Relaxed crystal structures

CsLiZn3Se4 (R3m), relaxed in r2SCAN:
{"group": "R3m", "cell": {"a": 4.112, "c": 45.396}, "sites": [["Cs", "3a", 0, 0, 0.6667], ["Zn", "3a", 0, 0, 0.4121], ["Zn", "3a", 0, 0, 0.8158], ["Zn", "3a", 0, 0, 0.2224], ["Li", "3a", 0, 0, 0.9299], ["Se", "3a", 0, 0, 0.0606], ["Se", "3a", 0, 0, 0.4664], ["Se", "3a", 0, 0, 0.8705], ["Se", "3a", 0, 0, 0.276]]}

CsLuZn3Se5 (R3m), relaxed in r2SCAN:
{"group": "R3m", "cell": {"a": 4.067, "c": 54.655}, "sites": [["Cs", "3a", 0, 0, 0.3333], ["Zn", "3a", 0, 0, 0.7319], ["Zn", "3a", 0, 0, 0.4576], ["Zn", "3a", 0, 0, 0.1834], ["Lu", "3a", 0, 0, 0.9228], ["Se", "3a", 0, 0, 0.0495], ["Se", "3a", 0, 0, 0.7767], ["Se", "3a", 0, 0, 0.5026], ["Se", "3a", 0, 0, 0.2283], ["Se", "3a", 0, 0, 0.6181]]}

CsYZn3Se5 (R3m), relaxed in r2SCAN:
{"group": "R3m", "cell": {"a": 4.094, "c": 54.744}, "sites": [["Cs", "3a", 0, 0, 0.3333], ["Zn", "3a", 0, 0, 0.7313], ["Zn", "3a", 0, 0, 0.4566], ["Zn", "3a", 0, 0, 0.1821], ["Y", "3a", 0, 0, 0.589], ["Se", "3a", 0, 0, 0.0491], ["Se", "3a", 0, 0, 0.776], ["Se", "3a", 0, 0, 0.5016], ["Se", "3a", 0, 0, 0.227], ["Se", "3a", 0, 0, 0.9518]]}

CsZn3ScSe5 (R3m), relaxed in r2SCAN:
{"group": "R3m", "cell": {"a": 4.02, "c": 54.364}, "sites": [["Cs", "3a", 0, 0, 0.3333], ["Zn", "3a", 0, 0, 0.7327], ["Zn", "3a", 0, 0, 0.4591], ["Zn", "3a", 0, 0, 0.1858], ["Sc", "3a", 0, 0, 0.5905], ["Se", "3a", 0, 0, 0.0498], ["Se", "3a", 0, 0, 0.7777], ["Se", "3a", 0, 0, 0.5043], ["Se", "3a", 0, 0, 0.2309], ["Se", "3a", 0, 0, 0.951]]}

CsLiZn2Se3 (P2221), relaxed in r2SCAN:
{"group": "P222_1", "cell": {"a": 5.854, "b": 10.269, "c": 5.835}, "sites": [["Cs", "2b", 0.7501, 0.5, 0], ["Li", "2c", 0, 0.1562, 0.25], ["Zn", "2c", 0, 0.8521, 0.25], ["Zn", "2d", 0.5, 0.1457, 0.25], ["Se", "2a", 0.7539, 0, 0], ["Se", "4e", 0.2555, 0.2754, -0.0025]]}

Cs2Li2Zn3Se5 (Cm), relaxed in r2SCAN:
{"group": "Cm", "cell": {"a": 13.534, "b": 4.162, "c": 11.249, "beta": 97.12}, "sites": [["Cs", "2a", 0.8586, 0, 0.417], ["Cs", "2a", 0.1184, 0, 0.6152], ["Li", "2a", 0.8211, 0, 0.0569], ["Li", "2a", 0.1226, 0, 0.2417], ["Zn", "2a", 0.8826, 0, 0.8025], ["Zn", "2a", 0.1805, 0, 0.9709], ["Zn", "2a", 0.4764, 0, 0.1386], ["Se", "2a", 0.0033, 0, 0.0142], ["Se", "2a", 0.2929, 0, 0.1621], ["Se", "2a", 0.5699, 0, 0.3361], ["Se", "2a", 0.7102, 0, 0.8615], ["Se", "2a", 0.4059, 0, 0.6934]]}

CsLi3Zn2Se4 (I-4m2), relaxed in r2SCAN:
{"group": "I-4m2", "cell": {"a": 4.161, "c": 26.848}, "sites": [["Cs", "2c", 0, 0.5, 0.25], ["Li", "2a", 0, 0, 0], ["Li", "4e", 0, 0, 0.1134], ["Zn", "4e", 0, 0, 0.6107], ["Se", "4f", 0, 0.5, 0.0589], ["Se", "4f", 0, 0.5, 0.8356]]}

CsCuZn2Se3 (P2221), relaxed in r2SCAN:
{"group": "P222_1", "cell": {"a": 5.827, "b": 10.548, "c": 5.822}, "sites": [["Cs", "2b", 0.745, 0.5, 0], ["Cu", "2c", 0, 0.2344, 0.25], ["Zn", "2c", 0, 0.8647, 0.25], ["Zn", "2d", 0.5, 0.1339, 0.25], ["Se", "2a", 0.7536, 0, 0], ["Se", "4e", 0.2707, 0.2686, -0.0197]]}

CsZn2AuSe3 (P2221), relaxed in r2SCAN:
{"group": "P222_1", "cell": {"a": 5.939, "b": 10.898, "c": 5.882}, "sites": [["Cs", "2b", 0.7207, 0.5, 0], ["Au", "2c", 0, 0.2642, 0.25], ["Zn", "2c", 0, 0.8715, 0.25], ["Zn", "2d", 0.5, 0.1259, 0.25], ["Se", "2a", 0.7549, 0, 0], ["Se", "4e", 0.2882, 0.2563, -0.0375]]}

CsLi3Zn2Se4 (Imm2), relaxed in r2SCAN:
{"group": "Imm2", "cell": {"a": 4.164, "b": 4.151, "c": 27.022}, "sites": [["Cs", "2b", 0, 0.5, 0.25], ["Li", "2a", 0, 0, 0.0015], ["Li", "2a", 0, 0, 0.1143], ["Li", "2a", 0, 0, 0.3892], ["Zn", "2a", 0, 0, 0.6114], ["Zn", "2a", 0, 0, 0.8863], ["Se", "2b", 0, 0.5, 0.0599], ["Se", "2b", 0, 0.5, 0.4399], ["Se", "2b", 0, 0.5, 0.8348], ["Se", "2b", 0, 0.5, 0.6649]]}

CsLi3Zn2Se4 (P-3m1), relaxed in r2SCAN:
{"group": "P-3m1", "cell": {"a": 4.169, "c": 14.991}, "sites": [["Cs", "1b", 0, 0, 0.5], ["Li", "1a", 0, 0, 0], ["Li", "2d", "2/3", "1/3", 0.1407], ["Zn", "2d", "1/3", "2/3", 0.2625], ["Se", "2d", "1/3", "2/3", 0.1023], ["Se", "2d", "2/3", "1/3", 0.3228]]}
